Relaxed structures: R-3c ScBO3(10-14) on P41212 SiO2(001)

2 cells of ScBO3(10-14) on 3 of SiO2(001), with [1-210] along [100]; the film is strained by +4.0% and −0.8% in the plane and −0.7% along its normal. The learned potential PET-MAD placed the film on the substrate, for up to three pairs of terminations. DFT then relaxed up to 6 Å on each side of the interface, with the rest of the substrate held and the rest of the film rigid, and the same atoms of each slab alone.

The strained slab of R-3c ScBO3(10-14) alone (28 B, 84 O and 28 Sc atoms), relaxed in r2SCAN+rVV10:
140
Lattice="4.9536 0 0 0 14.861 0 0 0 32" pbc="T T F"
O 3.807 1.382 6.958
O 0.619 5.097 6.958
O 3.807 8.812 6.958
O 0.619 12.527 6.958
O 1.085 0.573 7.545
O 3.341 4.288 7.545
O 1.085 8.003 7.545
O 3.341 11.718 7.545
B 4.636 0.542 7.627
B 4.743 4.257 7.627
B 4.636 7.973 7.627
B 4.743 11.688 7.627
Sc 2.295 2.391 7.75
Sc 2.13 6.106 7.75
Sc 2.295 9.821 7.75
Sc 2.13 13.536 7.75
O 0.401 3.312 8.473
O 4.025 7.027 8.473
O 0.401 10.743 8.473
O 4.025 14.458 8.473
O 2.913 2.107 9.67
O 1.513 5.822 9.67
O 2.913 9.537 9.67
O 1.513 13.252 9.67
O 0.821 1.206 10.441
Sc 4.714 3.08 10.429
O 3.605 4.921 10.44
Sc 4.664 6.795 10.429
O 0.821 8.636 10.441
Sc 4.714 10.51 10.429
O 3.605 12.351 10.44
Sc 4.664 14.226 10.429
B 2.202 1.215 10.46
B 2.223 4.929 10.46
B 2.202 8.645 10.46
B 2.223 12.36 10.46
O 2.922 0.341 11.247
O 1.504 4.055 11.247
O 2.922 7.772 11.247
O 1.504 11.486 11.247
O 3.973 2.789 12.41
O 0.454 6.503 12.408
O 3.973 10.219 12.41
O 0.454 13.933 12.408
Sc 2.212 0.064 13.218
O 1.124 1.923 13.219
B 4.686 1.923 13.219
Sc 2.213 3.779 13.217
O 3.302 5.639 13.216
B 4.693 5.638 13.218
Sc 2.212 7.495 13.218
O 1.124 9.353 13.219
B 4.686 9.353 13.219
Sc 2.213 11.21 13.217
O 3.302 13.069 13.216
B 4.693 13.068 13.218
O 3.974 1.054 14.026
O 0.45 4.769 14.027
O 3.974 8.484 14.026
O 0.45 12.2 14.027
O 2.931 3.498 15.19
O 1.496 7.214 15.192
O 2.931 10.928 15.19
O 1.496 14.644 15.192
Sc 4.69 0.774 15.999
O 0.825 2.633 15.998
B 2.216 2.632 16
Sc 4.689 4.489 16
B 2.21 6.348 16.001
O 3.601 6.348 16.001
Sc 4.69 8.204 15.999
O 0.825 10.064 15.998
B 2.216 10.063 16
Sc 4.689 11.919 16
B 2.21 13.778 16.001
O 3.601 13.778 16.001
O 2.927 1.764 16.809
O 1.498 5.479 16.808
O 2.927 9.194 16.809
O 1.498 12.909 16.808
O 0.454 0.492 17.972
O 3.973 4.208 17.974
O 0.454 7.923 17.972
O 3.973 11.639 17.974
Sc 2.212 1.484 18.782
O 1.124 3.342 18.783
B 4.686 3.342 18.783
Sc 2.213 5.199 18.781
O 3.302 7.058 18.78
B 4.693 7.057 18.782
Sc 2.212 8.914 18.782
O 1.124 10.773 18.783
B 4.686 10.773 18.783
Sc 2.213 12.629 18.781
O 3.302 14.489 18.78
B 4.693 14.488 18.782
O 3.974 2.473 19.59
O 0.45 6.189 19.591
O 3.974 9.904 19.59
O 0.45 13.619 19.591
O 1.504 1.213 20.752
O 2.921 4.926 20.751
O 1.504 8.643 20.752
O 2.921 12.357 20.751
B 2.222 0.34 21.538
B 2.202 4.054 21.539
B 2.222 7.77 21.538
B 2.202 11.485 21.539
O 3.602 0.345 21.558
Sc 4.717 2.184 21.569
O 0.821 4.062 21.559
Sc 4.66 5.899 21.571
O 3.602 7.776 21.558
Sc 4.717 9.615 21.569
O 0.821 11.492 21.559
Sc 4.66 13.33 21.571
O 2.914 3.161 22.325
O 1.51 6.876 22.324
O 2.914 10.591 22.325
O 1.51 14.306 22.324
O 0.407 1.951 23.527
O 4.019 5.668 23.529
O 0.407 9.382 23.527
O 4.019 13.098 23.529
Sc 2.298 2.882 24.242
Sc 2.125 6.598 24.24
Sc 2.298 10.312 24.242
Sc 2.125 14.029 24.24
B 4.743 1.01 24.375
B 4.635 4.726 24.375
B 4.743 8.441 24.375
B 4.635 12.156 24.375
O 3.341 0.981 24.456
O 1.083 4.697 24.46
O 3.341 8.412 24.456
O 1.083 12.128 24.46
O 3.812 3.883 25.047
O 3.812 11.314 25.047
O 0.613 0.171 25.05
O 0.613 7.601 25.05

The interface (28 B, 150 O, 28 Sc and 33 Si atoms), relaxed in r2SCAN+rVV10:
239
Lattice="4.9536 0 0 0 14.861 0 0 0 51.2" pbc="T T F"
O 3.043 1.301 6.535
O 3.043 6.255 6.535
O 3.043 11.208 6.535
Si 1.907 0.943 7.46
Si 1.907 5.896 7.46
Si 1.907 10.85 7.46
O 1.261 4.457 7.76
O 1.261 9.41 7.76
O 1.261 14.364 7.76
O 1.221 1.936 8.532
O 1.221 6.889 8.532
O 1.221 11.843 8.532
Si 1.504 3.454 9.007
Si 1.504 8.407 9.007
Si 1.504 13.361 9.007
O 3.039 3.633 9.479
O 3.039 8.587 9.479
O 3.039 13.54 9.479
O 0.56 3.786 10.267
O 0.56 8.74 10.267
O 0.56 13.693 10.267
Si 3.986 3.989 10.735
Si 3.986 8.943 10.735
Si 3.986 13.896 10.735
O 3.769 0.571 11.178
O 3.769 5.525 11.178
O 3.769 10.479 11.178
O 3.651 3.046 11.999
O 3.651 7.999 11.999
O 3.651 12.953 11.999
Si 3.441 1.513 12.449
Si 3.441 6.466 12.449
Si 3.441 11.42 12.449
O 1.908 1.302 12.899
O 1.908 6.256 12.899
O 1.908 11.21 12.899
O 4.385 1.174 13.713
O 4.385 6.128 13.713
O 4.385 11.082 13.713
Si 0.964 0.964 14.163
Si 0.964 5.918 14.163
Si 0.964 10.872 14.163
O 1.174 4.385 14.613
O 1.174 9.338 14.613
O 1.174 14.292 14.613
O 1.302 1.908 15.427
O 1.302 6.862 15.427
O 1.302 11.815 15.427
Si 1.513 3.441 15.877
Si 1.513 8.395 15.877
Si 1.513 13.348 15.877
O 3.046 3.651 16.327
O 3.046 8.605 16.327
O 3.046 13.559 16.327
O 0.569 3.779 17.141
O 0.569 8.733 17.141
O 0.569 13.687 17.141
Si 3.989 3.989 17.59
Si 3.989 8.943 17.59
Si 3.989 13.897 17.59
O 3.779 0.569 18.04
O 3.779 5.523 18.04
O 3.779 10.476 18.04
O 3.651 3.046 18.854
O 3.651 7.999 18.854
O 3.651 12.953 18.854
Si 3.441 1.513 19.304
Si 3.441 6.466 19.304
Si 3.441 11.42 19.304
O 1.885 11.094 19.603
O 1.889 6.369 19.743
O 1.961 1.179 19.857
O 4.441 1.146 20.558
O 4.36 6.119 20.578
O 4.374 11.268 20.593
Si 0.945 10.827 20.884
Si 0.957 6.048 21.016
Si 0.987 0.914 21.127
O 0.806 9.267 21.247
O 1.268 4.494 21.364
O 1.193 14.348 21.871
O 1.6 11.733 22.052
O 1.334 2.02 22.272
O 1.196 6.962 22.326
Si 1.662 3.553 22.583
Si 1.144 8.566 22.68
O 3.263 3.752 22.87
Si 1.251 13.063 22.885
O 2.597 9.184 22.981
O 4.751 12.805 23.509
O 0.063 8.935 23.813
O 0.755 3.986 23.88
O 2.328 13.202 24.096
Si 4.167 3.842 24.189
Si 3.489 9.207 24.344
Si 3.67 12.433 24.632
O 3.435 10.83 24.914
O 2.843 8.14 25.3
O 3.442 3.677 25.496
O 4.157 13.1 26.059
O 1.011 2.311 26.537
O 4.38 6.178 26.568
O 0.969 10.064 26.631
O 1.479 12.809 27.001
O 3.754 1.388 27.116
Sc 2.781 7.222 27.116
B 0.137 12.578 27.081
B 0.189 1.482 27.196
O 1.569 5.295 27.187
Sc 2.546 3.476 27.308
B 0.167 5.298 27.263
Sc 2.641 10.793 27.344
B 0.289 9.131 27.353
O 3.855 9.16 27.436
Sc 2.564 14.615 27.439
O 0.814 0.536 28.064
O 4.474 4.351 28.085
O 0.986 8.175 28.078
O 4.423 11.962 28.083
O 3.401 6.896 29.233
O 1.94 3.132 29.276
O 1.979 10.658 29.291
O 3.342 14.325 29.25
O 4.05 2.253 30.035
Sc 0.17 4.186 30.026
O 1.29 6.008 30.022
B 2.683 6.025 30.018
Sc 0.194 7.845 29.991
O 1.273 13.427 30.044
Sc 0.193 0.451 30.084
B 2.665 2.27 30.06
B 2.679 9.743 30.084
O 4.064 9.757 30.094
Sc 0.182 11.57 30.067
B 2.649 13.433 30.07
O 3.376 5.136 30.837
O 1.958 1.376 30.853
O 1.956 8.866 30.854
O 3.389 12.588 30.857
O 4.431 0.15 32.014
O 0.912 3.865 32.013
O 4.431 7.581 32.014
O 0.912 11.295 32.013
Sc 2.671 1.141 32.822
B 0.197 2.999 32.822
O 3.76 3 32.821
Sc 2.67 4.856 32.822
B 0.191 6.715 32.823
O 1.582 6.715 32.824
Sc 2.671 8.571 32.822
B 0.197 10.43 32.822
O 3.76 10.431 32.821
Sc 2.67 12.287 32.822
B 0.191 14.145 32.823
O 1.582 14.145 32.824
O 0.908 2.131 33.631
O 4.432 5.846 33.63
O 0.908 9.562 33.631
O 4.432 13.276 33.63
O 3.389 0.859 34.794
O 1.954 4.575 34.796
O 3.389 8.29 34.794
O 1.954 12.006 34.796
Sc 0.193 1.851 35.604
B 2.668 3.709 35.605
O 4.059 3.709 35.605
Sc 0.195 5.566 35.603
O 1.283 7.425 35.602
B 2.674 7.424 35.605
Sc 0.193 9.281 35.604
B 2.668 11.14 35.605
O 4.059 11.14 35.605
Sc 0.195 12.996 35.603
O 1.283 14.856 35.602
B 2.674 14.855 35.605
O 1.955 2.84 36.412
O 3.385 6.556 36.413
O 1.955 10.271 36.412
O 3.385 13.987 36.413
O 4.431 1.57 37.578
O 0.912 5.284 37.576
O 4.431 9 37.578
O 0.912 12.714 37.576
B 0.191 0.704 38.387
O 1.582 0.704 38.388
Sc 2.671 2.56 38.386
B 0.197 4.419 38.386
O 3.76 4.42 38.385
Sc 2.67 6.276 38.386
B 0.191 8.134 38.387
O 1.582 8.134 38.388
Sc 2.671 9.991 38.386
B 0.197 11.849 38.386
O 3.76 11.85 38.385
Sc 2.67 13.706 38.386
O 0.908 3.55 39.195
O 4.432 7.265 39.194
O 0.908 10.981 39.195
O 4.432 14.696 39.194
O 3.379 2.288 40.355
O 1.962 6.005 40.356
O 3.379 9.718 40.355
O 1.962 13.435 40.356
B 2.66 1.416 41.143
B 2.68 5.132 41.142
B 2.66 8.846 41.143
B 2.68 12.562 41.142
O 1.279 1.423 41.163
Sc 0.165 3.261 41.175
O 4.06 5.137 41.162
Sc 0.221 6.976 41.173
O 1.279 8.854 41.163
Sc 0.165 10.691 41.175
O 4.06 12.568 41.162
Sc 0.221 14.407 41.173
O 3.372 0.522 41.929
O 1.968 4.237 41.928
O 3.372 7.953 41.929
O 1.968 11.668 41.928
O 4.476 3.029 43.133
O 0.865 6.743 43.131
O 4.476 10.46 43.133
O 0.865 14.174 43.131
Sc 2.756 0.244 43.846
Sc 2.583 3.96 43.844
Sc 2.756 7.674 43.846
Sc 2.583 11.391 43.844
B 0.14 2.087 43.98
B 0.247 5.802 43.979
B 0.14 9.518 43.98
B 0.247 13.232 43.979
O 1.541 2.059 44.064
O 3.799 5.773 44.06
O 1.541 9.489 44.064
O 3.799 13.204 44.06
O 4.27 1.245 44.652
O 1.071 4.963 44.655
O 4.27 8.675 44.652
O 1.071 12.393 44.655
